Relaxed surfaces of NaZnGe (Imm2)

Miller indices refer to the conventional cell with roughly a = 4.5 Å, b = 7.0 Å, c = 7.7 Å. A slab's termination, or an adsorbate's site, needn't be the most stable one. Unless it was free, the lattice is the bulk crystal's, which may come from another functional.

A (011) slab with H added as an adsorbate (Ge8HNa8Zn8), relaxed in RPBE with the first 12 atoms held:
25
Lattice="2.2603 5.3321 0 -6.7808 5.3321 0 0 0 23.3122" pbc="T T F"
Na -4.521 5.698 5.987
Na 0 5.698 5.987
Ge -2.26 3.596 6.401
Ge -4.521 8.929 6.401
Zn 0 2.509 7.057
Zn -2.26 7.841 7.057
Ge 0 0.099 8.303
Ge -2.26 5.431 8.303
Na -2.26 2.345 9.308
Zn -4.521 4.564 9.335
Zn 0 4.564 9.335
Na -4.521 7.677 9.308
Na -0.036 0.074 11.439
Na -2.224 5.412 11.44
Ge 0.003 3.21 11.632
Ge -2.257 8.561 11.634
Zn -4.512 7.388 12.347
Zn -2.256 2.127 12.568
Ge -4.53 5.094 13.593
Ge -0.016 5.091 13.649
Zn -2.276 4.067 14.389
Zn -4.519 9.574 14.446
Na -2.35 7.287 14.748
Na 0.08 2.02 14.769
H -4.51 8.197 15.377

A (011) slab with H added as an adsorbate (Ge8HNa8Zn8), relaxed in RPBE with the first 12 atoms held:
25
Lattice="2.2603 5.3321 0 -6.7808 5.3321 0 0 0 23.3122" pbc="T T F"
Na 0 1.819 6.139
Na -2.26 7.152 6.139
Zn -2.26 3.952 6.453
Zn -4.521 9.284 6.453
Ge -4.521 5.002 7.169
Ge 0 5.002 7.169
Zn -2.26 2.085 8.401
Zn -4.521 7.417 8.401
Ge 0 3.179 9.189
Ge -2.26 8.511 9.189
Na 0 0.007 9.335
Na -2.26 5.339 9.335
Zn -4.512 4.582 11.45
Zn -0.009 4.601 11.431
Na -2.275 2.319 11.505
Na -4.524 7.642 11.467
Ge -0.018 0.05 12.538
Ge -2.261 5.412 12.503
Zn -0.094 2.35 13.846
Zn -2.21 7.724 13.812
Ge -2.282 3.549 14.424
Ge -4.557 8.734 14.361
Na -4.539 5.563 14.821
Na -0.027 5.584 14.82
H -4.569 9.608 15.725
